Relaxed structures: F-43m CdS(110) on F-43m BAs(110)

2 cells of CdS(110) on 3 of BAs(110), with [001] along [1-1-2]; the film is strained by −0.1% and −0.1% in the plane and +0.2% along its normal. The learned potential PET-MAD placed the film on the substrate, for up to three pairs of terminations. DFT then relaxed up to 6 Å on each side of the interface, with the rest of the substrate held and the rest of the film rigid, and the same atoms of each slab alone.

The strained slab of F-43m CdS(110) alone (22 Cd and 22 S atoms), relaxed in r2SCAN+rVV10:
44
Lattice="3.3803 4.7805 0 -6.7606 4.7805 0 0 0 34.56" pbc="T T F"
S -0.668 5.268 6.774
S -4.048 7.658 6.774
Cd 1.687 5.013 7.42
Cd -1.694 7.403 7.42
Cd -1.457 4.156 8.877
Cd -4.838 6.546 8.877
S -0.609 1.77 9.044
S -3.989 4.16 9.043
S -0.618 5.334 11.022
S -3.999 7.724 11.022
Cd 1.918 5.334 11.11
Cd -1.463 7.724 11.11
S -0.59 1.781 13.127
S -3.97 4.172 13.127
Cd -1.431 4.176 13.127
Cd -4.811 6.566 13.127
S -0.59 5.367 15.203
Cd 1.95 5.371 15.204
S -3.97 7.757 15.203
Cd -1.431 7.761 15.204
S -0.59 1.781 17.279
S -3.97 4.172 17.279
Cd -1.431 4.176 17.28
Cd -4.811 6.566 17.28
S -0.59 5.367 19.356
Cd 1.95 5.371 19.356
S -3.97 7.757 19.356
Cd -1.431 7.761 19.356
S -0.59 1.781 21.432
S -3.97 4.172 21.432
Cd -1.431 4.176 21.433
Cd -4.811 6.566 21.433
Cd 1.924 5.329 23.447
Cd -1.456 7.719 23.447
S -0.613 5.328 23.54
S -3.993 7.718 23.54
S -0.6 1.763 25.516
S -3.981 4.153 25.516
Cd -1.45 4.148 25.685
Cd -4.83 6.539 25.685
Cd 1.698 5.006 27.139
Cd -1.682 7.396 27.139
S -0.658 5.26 27.787
S -4.038 7.651 27.787
